Relaxed structures from a DFT study of these cases:
- an O vacancy near the interface of amorphous HfO2 on amorphous InGaZnO4
- an O vacancy with added 2 F near the interface of amorphous HfO2 on amorphous InGaZnO4

They can include metastable forms and reference structures, such as a clean host or a free molecule. Learned potentials proposed many of the starting structures, and made any amorphous part.

A periodic cell (F2Ga20Hf40In20O159Zn20), relaxed in r2SCAN:
261
Lattice="11 0 0 0 11 0 0 0 26.3517" pbc="T T T"
O 7.894 1.046 0.042
O 6.071 8.4 0.09
In 1.742 9.324 0.225
O 5.211 0.069 0.452
O 4.383 5.713 0.461
Ga 0.851 4.368 0.71
O 3.443 8.264 0.693
O 10.354 5.604 0.836
In 9.519 2.175 0.91
Zn 5.272 2.012 1
O 0.227 7.971 1.121
O 7.647 9.775 1.527
Zn 7.018 7.534 1.588
O 7.197 5.45 1.715
In 4.851 9.563 1.82
O 0.76 10.295 1.845
In 1.882 1.05 1.906
O 1.851 5.406 1.949
In 9.713 9.589 1.88
O 0.786 2.869 1.978
Zn 7.306 0.589 2.073
O 3.675 2.135 2.146
Ga 9.017 5.521 2.215
O 6.684 2.404 2.331
In 3.674 6.587 2.275
O 8.822 7.471 2.298
Ga 0.682 6.794 2.477
O 9.248 3.669 2.619
O 9.293 0.84 2.659
Zn 2.927 3.764 2.792
O 5.409 7.754 2.77
O 3.22 10.46 2.817
Zn 6.274 4.172 2.919
O 2 7.845 3.153
O 4.545 4.768 3.391
O 5.867 10.854 3.361
O 10.484 5.933 3.616
Ga 1.633 9.64 3.562
Zn 4.264 0.958 3.682
In 0.107 3.843 3.795
Zn 8.24 2.429 3.883
O 10.377 9.282 3.946
O 1.245 0.638 4.081
O 2.008 4 4.501
In 9.173 7.576 4.52
O 7.734 5.941 4.551
In 10.241 0.344 4.652
In 5.864 7.155 4.728
O 3.747 6.729 4.767
Ga 6.877 10.35 4.782
O 7.349 8.631 4.947
O 6.816 3.238 5.016
O 10.105 2.613 5.134
O 8.217 0.615 5.237
O 3.802 1.798 5.342
In 3.736 4.691 5.431
O 2.114 9.442 5.397
Ga 7.3 4.763 5.91
Ga 3.009 7.923 5.911
Zn 5.521 2.078 6.036
In 2.084 0.655 6.063
O 5.982 0.043 6.235
O 5.679 5.585 6.279
O 9.884 7.486 6.501
O 4.769 8.379 6.567
O 0.046 10.78 6.564
Zn 0.416 8.766 6.705
Ga 10.625 2.973 6.88
Ga 7.831 0.845 7.099
O 1.846 7.278 7.136
O 0.04 4.725 7.207
O 1.162 2.097 7.368
O 3.341 4.399 7.426
Ga 4.912 10.039 7.353
O 8.296 4.801 7.464
Ga 9.739 6.001 7.535
O 3.227 10.723 7.648
O 6.542 2.104 7.701
Zn 5.596 6.959 7.67
O 9.28 2.071 7.837
Zn 1.744 5.478 7.807
O 8.607 10.483 8.039
In 10.497 0.279 8.639
O 0.664 9.221 8.671
O 7.115 7.263 8.8
O 5.858 10.283 8.859
Zn 2.095 2.232 8.996
In 7.808 3.259 8.986
Ga 4.186 4.482 9.12
O 4.53 6.336 9.134
Ga 2.373 9.967 9.134
Zn 5.425 1.213 9.307
O 10.232 6.42 9.305
In 7.644 9.167 9.27
O 3.944 2.677 9.459
O 1.462 0.443 9.682
O 2.297 5.382 9.817
Ga 10.965 8.063 9.901
O 3.647 8.885 9.911
O 6.119 4.342 9.985
Ga 3.175 7.091 10.296
O 6.961 1.78 10.389
In 6.312 6.365 10.543
O 9.446 8.886 10.499
O 9.856 0.918 10.612
O 4.306 0.45 10.767
O 8.852 3.868 10.752
Ga 9.533 5.583 10.817
O 1.469 2.684 10.881
O 1.452 7.755 10.959
O 6.76 9.441 11.214
Ga 4.871 9.776 11.163
Ga 1.64 4.448 11.354
In 8.007 0.396 11.547
Zn 0.631 0.728 11.455
In 3.501 2.13 11.559
O 8.138 6.482 11.559
Zn 6.804 3.272 11.698
O 4.57 6.825 11.675
O 3.484 4.234 11.857
O 10.997 5.149 11.864
In 8.696 8.371 12.446
In 9.771 2.993 12.514
O 1.204 10.168 12.63
Ga 1.327 8.327 12.79
O 4.182 9.357 12.835
Ga 3.852 5.66 12.905
O 7.901 2.108 12.965
O 8.882 10.36 13.099
F 6.226 0.166 13.177
F 5.858 4.22 13.153
O 10.629 7.573 13.227
O 0.12 1.626 13.263
O 2.283 6.719 13.336
O 3.067 1.414 13.426
O 1.494 4.109 13.607
Zn 10.619 10.683 13.734
O 7.32 7.961 13.905
Zn 5.654 8.772 13.852
Zn 3 10.491 13.886
Hf 0.257 5.758 14.042
O 9.793 4.352 14.1
Hf 1.684 2.393 14.476
O 4.269 5.655 14.689
Hf 7.173 1.01 14.767
O 1.934 8.788 14.773
O 5.64 2.329 15.284
Zn 8.182 7.063 15.286
Hf 5.552 4.309 15.434
Hf 3.087 7.268 15.384
O 7.293 5.199 15.455
O 8.52 2.416 15.642
O 4.803 8.294 15.56
O 0.058 10.763 15.575
O 1.511 5.888 15.718
O 9.958 6.235 15.755
O 5.699 10.865 15.839
O 8.348 10.873 15.83
O 2.859 0.074 15.882
O 3.065 2.963 15.953
O 0.477 2.303 16.131
Hf 9.051 4.309 16.075
Hf 9.778 1.02 16.579
Hf 4.362 1.277 16.597
Hf 1.355 9.715 16.636
O 7.566 7.874 16.932
Hf 5.951 9.22 17.081
O 2.414 7.874 17.229
O 10.74 8.314 17.233
O 5.394 4.445 17.396
O 10.78 4.364 17.378
Hf 0.485 6.448 17.384
Hf 1.668 3.267 17.568
O 8.245 4.764 17.891
O 5.784 1.573 18.078
O 5.145 7.595 18.122
O 10.004 10.648 18.088
O 9.286 2.133 18.295
O 3.331 2.209 18.338
Hf 6.673 6.15 18.305
Hf 8.979 8.79 18.287
O 2.011 10.366 18.381
O 1.971 5.15 18.486
O 7.324 10.022 18.459
O 4.728 10.169 18.483
O 0.856 2.108 18.988
Hf 3.459 8.581 19.086
Hf 5.156 3.264 19.204
Hf 9.788 3.953 19.23
O 10.529 6.087 19.253
O 8.017 7.235 19.318
Hf 9.782 0.75 19.75
O 1.607 7.813 19.729
Hf 6.225 0.322 19.754
Hf 2.479 0.849 19.791
O 5.728 5.325 19.804
O 9.943 8.726 20.075
O 6.774 2.561 20.217
O 4.498 1.314 20.433
O 8.521 4.864 20.449
Hf 1.38 5.832 20.357
O 8.151 0.12 20.719
O 0.474 0.198 20.721
O 4.206 7.654 20.722
O 2.93 9.96 20.661
O 4.066 3.852 20.813
O 0.356 4.176 20.764
O 9.573 2.458 20.87
Hf 9.245 6.729 20.937
Hf 0.719 9.133 21.115
O 2.231 2.043 21.492
O 5.975 9.988 21.455
Hf 4.647 5.737 21.644
Hf 7.611 3.588 21.77
O 0.159 7.008 21.774
Hf 0.363 2.444 21.938
O 7.9 7.846 21.906
O 2.529 5.931 21.987
O 6.5 5.22 22.313
Hf 4.155 9.233 22.297
Hf 4.122 2.363 22.353
Hf 7.887 9.807 22.365
O 2.066 8.686 22.632
O 10.078 9.565 22.575
O 8.927 5.586 22.837
O 4.004 0.236 22.862
O 6.184 2.464 22.881
O 5.081 7.405 23.122
O 4.151 4.309 23.236
O 8.731 2.926 23.348
O 0.531 0.917 23.468
Hf 1.524 6.948 23.463
O 0.448 3.523 23.576
Hf 7.228 6.737 23.574
O 8.502 0.149 23.955
O 7.244 8.811 24.09
O 3.27 2.144 24.331
Hf 9.653 4.482 24.431
Hf 10.37 10.469 24.383
O 3.947 9.274 24.535
O 6.113 0.344 24.559
Hf 7.293 2.037 24.604
O 0.076 6.067 24.614
O 2.946 6.332 24.716
Hf 4.121 0.258 24.884
O 5.885 5.85 24.908
O 0.599 8.666 24.891
Hf 1.196 2.071 25.031
Hf 3.985 4.355 25.203
O 8.495 6.37 25.232
Hf 4.568 7.417 25.354
O 5.565 3.075 25.741
O 8.211 3.639 25.687
Hf 7.247 10.042 25.778
O 10.725 3.329 25.933
Hf 10.147 7.331 25.873
O 9.282 9.284 25.888
O 10.799 0.801 25.955
O 2.243 3.711 26.021
O 2.376 0.399 26.111
Zn 6.789 4.833 26.295

A periodic cell (F2Ga20Hf40In20O159Zn20), relaxed in r2SCAN:
261
Lattice="11 0 0 0 11 0 0 0 26.3517" pbc="T T T"
O 7.894 1.021 0.017
O 6.098 8.379 0.08
In 1.752 9.302 0.243
O 5.213 0.053 0.446
O 4.426 5.697 0.452
Ga 0.887 4.355 0.709
O 3.47 8.256 0.683
In 9.502 2.174 0.885
O 10.39 5.603 0.875
Zn 5.285 1.999 0.988
O 0.222 7.973 1.124
O 7.654 9.77 1.518
Zn 7.018 7.516 1.597
O 7.212 5.433 1.707
In 4.856 9.562 1.828
O 0.769 10.292 1.847
In 1.902 1.038 1.916
O 1.873 5.404 1.944
In 9.719 9.585 1.871
O 0.841 2.875 1.996
Zn 7.311 0.583 2.07
O 3.699 2.124 2.155
Ga 9.026 5.512 2.228
O 6.704 2.411 2.31
In 3.682 6.582 2.252
O 8.823 7.463 2.301
Ga 0.68 6.776 2.469
O 9.296 0.837 2.639
O 9.262 3.657 2.615
Zn 2.931 3.748 2.81
O 5.408 7.75 2.776
O 3.223 10.444 2.844
Zn 6.25 4.174 2.899
O 2.001 7.838 3.13
O 4.534 4.79 3.396
O 5.874 10.861 3.363
O 10.485 5.928 3.629
Ga 1.619 9.622 3.572
Zn 4.266 0.948 3.699
In 0.115 3.839 3.795
Zn 8.22 2.451 3.882
O 10.364 9.29 3.941
O 1.237 0.634 4.081
O 2.011 4.005 4.521
In 9.156 7.585 4.515
In 10.218 0.364 4.629
O 7.702 5.965 4.551
O 3.726 6.752 4.809
In 5.841 7.185 4.755
Ga 6.87 10.373 4.804
O 6.788 3.257 5.008
O 7.337 8.652 4.955
O 10.101 2.637 5.143
O 8.196 0.653 5.237
O 3.782 1.792 5.35
In 3.726 4.717 5.446
O 2.048 9.41 5.42
Ga 7.277 4.781 5.906
Zn 5.494 2.109 6.05
Ga 2.99 7.93 5.974
In 2.047 0.68 6.063
O 5.962 0.071 6.247
O 5.653 5.59 6.301
O 9.888 7.488 6.485
O 0.008 10.806 6.538
O 4.753 8.414 6.591
Zn 0.391 8.778 6.693
Ga 10.595 3.009 6.897
Ga 7.797 0.906 7.11
O 1.846 7.287 7.226
O 0.043 4.746 7.283
O 1.137 2.123 7.378
O 8.3 4.811 7.435
Ga 4.876 10.083 7.363
O 3.358 4.388 7.461
Ga 9.72 6.021 7.541
O 3.169 10.715 7.64
O 6.496 2.155 7.723
Zn 5.536 6.962 7.704
O 9.228 2.116 7.823
Zn 1.767 5.468 7.853
O 8.52 10.525 8.068
In 10.461 0.316 8.573
O 0.548 9.266 8.666
O 7.072 7.265 8.777
O 5.778 10.362 8.897
Zn 2.141 2.269 8.98
In 7.745 3.337 9.014
Ga 4.357 4.494 9.067
O 4.374 6.392 9.137
Ga 2.276 9.983 9.12
O 10.123 6.473 9.329
In 7.502 9.191 9.271
Zn 5.349 1.248 9.373
O 3.947 2.741 9.535
O 1.437 0.499 9.65
O 6.122 4.532 9.911
Ga 10.806 8.14 9.902
O 3.467 8.866 9.95
O 2.17 5.351 9.956
Ga 2.996 7.058 10.342
O 6.841 1.921 10.449
O 9.878 0.987 10.486
O 9.271 8.949 10.496
In 6.128 6.638 10.637
O 8.883 3.886 10.704
O 4.23 0.446 10.826
Ga 9.319 5.656 10.788
O 1.51 2.741 10.879
O 1.271 7.763 10.955
O 6.317 8.853 11.117
Ga 4.647 9.72 11.204
Ga 1.286 4.486 11.297
Zn 0.603 0.875 11.415
In 8.111 0.694 11.483
O 7.995 6.517 11.64
In 3.479 2.133 11.671
O 4.237 6.567 11.717
Zn 6.404 3.41 11.822
O 10.712 5.198 11.995
O 4.559 3.745 12.382
In 8.553 8.45 12.443
O 1.09 10.273 12.583
In 9.597 3.246 12.681
Ga 1.232 8.457 12.736
Ga 3.644 5.309 12.926
O 3.957 9.439 12.906
O 7.803 2.254 12.956
O 8.771 10.489 12.982
F 6.199 0.206 13.089
O 1.953 4.382 13.12
O 10.976 1.765 13.166
O 10.509 7.76 13.192
O 2.117 6.903 13.391
O 2.694 1.508 13.491
F 6.712 4.561 13.654
Zn 10.517 10.787 13.672
O 7.145 8.196 13.883
Zn 5.515 9.084 13.914
Hf 0.23 6.016 14.04
Zn 2.772 10.609 13.965
Hf 1.427 2.727 14.41
O 10.589 4.069 14.402
Hf 7.104 1.121 14.703
O 4.172 5.664 14.673
O 1.839 8.918 14.841
O 5.557 2.408 15.2
Zn 7.895 7.127 15.169
O 9.593 6.208 15.261
Hf 3.05 7.373 15.289
Hf 5.543 4.402 15.405
O 10.987 10.795 15.502
O 8.489 2.588 15.584
O 4.763 8.351 15.584
O 8.292 0.001 15.74
O 1.392 6.052 15.752
O 5.654 10.906 15.765
O 2.905 3.052 15.874
O 2.84 0.072 16.005
O 7.137 5.457 16.013
Hf 9.111 4.439 16.148
O 0.458 2.262 16.163
Hf 9.737 1.081 16.526
Hf 4.307 1.349 16.522
Hf 1.244 9.778 16.657
O 7.594 8.001 16.88
Hf 5.962 9.26 17.063
O 2.479 7.896 17.222
O 10.742 8.189 17.212
O 10.857 4.486 17.35
O 5.269 4.327 17.383
Hf 1.659 3.25 17.565
Hf 0.819 6.554 17.675
O 5.727 1.529 18.024
O 8.369 4.648 17.997
O 10.105 10.614 17.975
O 5.221 7.565 18.093
Hf 6.71 6.082 18.172
Hf 8.993 8.753 18.236
O 9.297 2.087 18.276
O 3.292 2.165 18.286
O 7.385 10.069 18.428
O 1.98 10.302 18.433
O 4.778 10.106 18.544
O 2.092 5.064 18.594
O 0.822 2.113 19.005
Hf 3.519 8.531 19.064
Hf 5.132 3.23 19.166
O 8.105 7.138 19.212
Hf 9.879 3.896 19.254
O 10.628 6.001 19.343
O 1.624 7.659 19.615
Hf 6.236 0.304 19.735
Hf 9.803 0.675 19.687
O 5.817 5.233 19.74
Hf 2.483 0.802 19.773
O 9.991 8.697 20.032
O 6.772 2.469 20.156
O 4.48 1.288 20.404
O 8.641 4.793 20.527
Hf 1.454 5.706 20.494
O 2.934 9.887 20.647
O 8.183 0.076 20.701
O 0.48 0.156 20.717
O 4.233 7.589 20.698
O 9.601 2.366 20.839
O 4.053 3.849 20.796
O 0.414 4.09 20.857
Hf 9.288 6.7 20.924
Hf 0.755 9.081 21.082
O 5.991 9.974 21.442
O 2.239 1.982 21.483
Hf 4.714 5.697 21.62
Hf 7.588 3.501 21.695
O 0.225 6.982 21.779
O 7.894 7.825 21.836
Hf 0.362 2.314 21.94
O 2.604 5.935 22.078
Hf 4.118 2.328 22.34
O 6.564 5.175 22.288
Hf 4.179 9.201 22.287
Hf 7.909 9.776 22.332
O 2.085 8.677 22.621
O 10.117 9.518 22.554
O 4.018 0.199 22.847
O 6.181 2.396 22.839
O 9.005 5.685 22.876
O 5.123 7.379 23.101
O 4.202 4.272 23.228
O 8.709 2.937 23.297
O 0.587 0.842 23.479
Hf 1.547 6.967 23.517
O 0.427 3.432 23.579
Hf 7.273 6.721 23.557
O 8.533 0.133 23.921
O 7.301 8.778 24.073
O 3.279 2.106 24.313
Hf 9.684 4.446 24.393
Hf 10.386 10.428 24.37
O 6.129 0.302 24.546
O 3.973 9.241 24.515
Hf 7.292 2.009 24.578
O 0.109 6.024 24.641
O 2.973 6.319 24.741
Hf 4.132 0.226 24.872
O 5.916 5.823 24.882
O 0.626 8.624 24.893
Hf 1.209 2.046 25.039
Hf 4.024 4.337 25.196
O 8.496 6.33 25.274
Hf 4.608 7.395 25.342
O 5.593 3.039 25.711
O 8.249 3.593 25.665
Hf 7.269 10.016 25.77
O 10.792 0.79 25.937
O 10.752 3.33 25.949
Hf 10.155 7.29 25.883
O 9.303 9.26 25.882
O 2.276 3.686 26.012
O 2.389 0.369 26.113
Zn 6.87 4.846 26.262

A periodic cell (F2Ga20Hf40In20O159Zn20), relaxed in HSE06:
261
Lattice="11 0 0 0 11 0 0 0 26.3517" pbc="T T T"
O 7.898 1.036 0.018
O 6.098 8.4 0.085
In 1.745 9.313 0.253
O 4.415 5.72 0.447
O 5.213 0.061 0.455
Ga 0.891 4.353 0.717
O 3.462 8.276 0.673
In 9.503 2.169 0.882
O 10.408 5.62 0.873
Zn 5.284 2.005 0.998
O 0.203 7.993 1.127
O 7.69 9.775 1.499
Zn 7.014 7.506 1.593
O 7.218 5.425 1.704
In 4.854 9.562 1.816
In 1.904 1.034 1.926
O 1.876 5.412 1.939
In 9.726 9.577 1.883
O 0.769 10.297 1.852
O 0.873 2.882 2.011
Zn 7.316 0.579 2.068
O 3.692 2.114 2.164
Ga 9.033 5.509 2.213
In 3.675 6.591 2.24
O 6.696 2.406 2.328
O 8.817 7.452 2.307
Ga 0.671 6.774 2.453
O 9.296 0.855 2.645
O 9.281 3.659 2.599
Zn 2.931 3.746 2.814
O 5.398 7.752 2.764
O 3.227 10.433 2.832
Zn 6.253 4.178 2.914
O 1.994 7.838 3.104
O 4.528 4.803 3.393
O 5.888 10.837 3.359
O 10.487 5.921 3.617
Ga 1.635 9.619 3.563
Zn 4.275 0.928 3.691
In 0.121 3.844 3.793
Zn 8.236 2.45 3.872
O 10.329 9.289 3.94
O 1.238 0.609 4.084
O 2.013 4.013 4.523
O 7.69 5.963 4.548
In 9.14 7.574 4.506
In 10.223 0.354 4.627
In 5.839 7.183 4.736
O 3.731 6.778 4.797
Ga 6.878 10.362 4.805
O 7.327 8.638 4.947
O 6.799 3.256 5.01
O 10.125 2.629 5.131
O 8.208 0.632 5.241
O 3.795 1.726 5.36
In 3.708 4.763 5.431
O 2.03 9.392 5.409
Ga 7.268 4.784 5.904
Zn 5.507 2.095 6.045
Ga 2.991 7.937 5.975
In 2.047 0.664 6.06
O 5.979 0.055 6.251
O 5.648 5.604 6.276
O 9.889 7.452 6.461
O 0.006 10.803 6.537
O 4.744 8.417 6.59
Zn 0.383 8.757 6.672
Ga 10.616 2.978 6.889
Ga 7.809 0.891 7.107
O 1.852 7.263 7.205
O 0.046 4.718 7.277
O 1.166 2.113 7.363
O 3.384 4.394 7.437
O 8.296 4.797 7.425
Ga 4.875 10.083 7.358
Ga 9.727 5.989 7.522
O 3.157 10.678 7.627
O 6.517 2.139 7.722
Zn 5.503 6.955 7.697
O 9.244 2.098 7.815
Zn 1.772 5.447 7.853
O 8.51 10.512 8.076
In 10.452 0.281 8.568
O 0.538 9.236 8.647
O 7.037 7.269 8.765
O 5.768 10.349 8.894
Zn 2.145 2.223 8.986
In 7.761 3.315 9.005
Ga 4.377 4.466 9.044
O 4.365 6.36 9.145
Ga 2.261 9.947 9.1
O 10.112 6.437 9.314
In 7.484 9.177 9.263
Zn 5.369 1.236 9.391
O 3.951 2.726 9.524
O 1.429 0.461 9.639
O 6.135 4.515 9.88
Ga 10.792 8.104 9.872
O 2.142 5.343 9.956
O 3.447 8.846 9.957
Ga 2.99 7.031 10.347
O 9.886 0.959 10.466
O 6.872 1.902 10.453
O 9.255 8.9 10.458
In 6.122 6.623 10.613
O 8.877 3.861 10.71
O 4.249 0.442 10.844
Ga 9.318 5.626 10.777
O 1.529 2.719 10.888
O 1.255 7.753 10.933
O 6.296 8.824 11.097
Ga 4.638 9.705 11.191
Ga 1.29 4.463 11.298
Zn 0.596 0.853 11.412
In 8.147 0.706 11.5
O 7.986 6.493 11.604
In 3.48 2.115 11.674
O 4.231 6.532 11.712
Zn 6.418 3.394 11.799
O 10.71 5.167 11.99
O 4.572 3.716 12.357
In 8.555 8.417 12.407
O 1.089 10.256 12.592
In 9.604 3.251 12.697
Ga 1.206 8.444 12.702
Ga 3.673 5.27 12.924
O 3.978 9.435 12.902
O 8.819 10.434 12.909
O 7.823 2.253 12.97
F 6.233 0.209 13.133
O 1.967 4.381 13.113
O 10.967 1.765 13.166
O 10.499 7.738 13.172
O 2.097 6.924 13.397
O 2.688 1.506 13.49
F 6.696 4.552 13.678
Zn 10.514 10.771 13.693
O 7.171 8.163 13.857
Zn 5.535 9.031 13.887
Hf 0.236 6.018 14.041
Zn 2.778 10.598 13.957
Hf 1.421 2.719 14.413
O 10.597 4.073 14.403
Hf 7.081 1.166 14.733
O 4.17 5.664 14.668
O 1.848 8.933 14.862
O 5.534 2.443 15.237
Zn 7.92 7.153 15.192
O 9.61 6.213 15.271
Hf 3.045 7.385 15.283
Hf 5.551 4.433 15.434
O 10.988 10.808 15.524
O 8.476 2.617 15.61
O 4.769 8.359 15.577
O 8.309 0.034 15.692
O 1.393 6.074 15.757
O 5.661 10.944 15.809
O 2.878 3.055 15.885
O 2.841 0.089 16.013
O 7.146 5.481 16.033
O 0.444 2.276 16.167
Hf 9.115 4.457 16.168
Hf 9.732 1.098 16.532
Hf 4.297 1.363 16.546
Hf 1.262 9.791 16.659
O 7.596 8.032 16.887
Hf 5.951 9.272 17.073
O 2.484 7.905 17.226
O 10.744 8.211 17.232
O 5.273 4.361 17.407
O 10.857 4.498 17.363
Hf 1.648 3.259 17.573
Hf 0.821 6.575 17.681
O 5.718 1.551 18.047
O 8.374 4.674 18.009
O 10.067 10.635 17.986
O 5.221 7.581 18.101
Hf 6.707 6.095 18.194
O 9.303 2.112 18.282
O 3.286 2.185 18.299
Hf 8.988 8.774 18.25
O 7.367 10.081 18.429
O 1.983 10.308 18.443
O 2.081 5.076 18.598
O 4.772 10.117 18.554
O 0.821 2.11 19.01
Hf 3.515 8.544 19.074
Hf 5.13 3.245 19.184
O 8.104 7.159 19.222
Hf 9.878 3.916 19.267
O 10.63 6.012 19.352
O 1.626 7.664 19.616
Hf 6.231 0.316 19.74
Hf 9.809 0.703 19.692
Hf 2.481 0.812 19.784
O 5.815 5.246 19.759
O 9.993 8.704 20.042
O 6.765 2.484 20.176
O 4.475 1.301 20.413
O 8.639 4.809 20.534
Hf 1.447 5.72 20.496
O 8.188 0.083 20.694
O 0.481 0.169 20.723
O 4.228 7.604 20.708
O 2.929 9.896 20.655
O 9.607 2.383 20.847
O 4.061 3.859 20.813
O 0.415 4.099 20.858
Hf 9.289 6.716 20.927
Hf 0.752 9.092 21.089
O 5.997 9.988 21.448
O 2.24 1.994 21.49
Hf 4.708 5.71 21.638
Hf 7.58 3.527 21.707
O 0.228 6.996 21.78
O 7.903 7.838 21.849
Hf 0.365 2.328 21.947
O 2.598 5.943 22.078
Hf 4.119 2.336 22.348
O 6.558 5.196 22.3
Hf 4.182 9.213 22.289
Hf 7.912 9.789 22.332
O 2.085 8.685 22.623
O 10.121 9.533 22.56
O 4.024 0.21 22.856
O 6.18 2.417 22.853
O 9 5.691 22.879
O 5.123 7.39 23.103
O 4.197 4.28 23.237
O 8.7 2.955 23.3
O 0.581 0.86 23.484
Hf 1.552 6.978 23.516
O 0.419 3.438 23.59
Hf 7.275 6.736 23.561
O 8.529 0.14 23.923
O 7.296 8.793 24.071
O 3.276 2.107 24.321
Hf 9.684 4.458 24.396
Hf 10.386 10.439 24.373
O 3.981 9.252 24.507
O 6.128 0.323 24.562
Hf 7.29 2.025 24.582
O 0.111 6.038 24.634
O 2.979 6.334 24.736
Hf 4.132 0.232 24.878
O 5.92 5.848 24.892
O 0.636 8.638 24.903
Hf 1.208 2.055 25.044
Hf 4.016 4.36 25.2
O 8.509 6.34 25.27
Hf 4.609 7.414 25.343
O 5.586 3.067 25.729
O 8.251 3.602 25.659
Hf 7.28 10.028 25.765
O 10.793 0.798 25.938
Hf 10.161 7.304 25.875
O 9.308 9.262 25.857
O 10.749 3.332 25.965
O 2.271 3.698 26.006
O 2.385 0.369 26.119
Zn 6.861 4.838 26.26
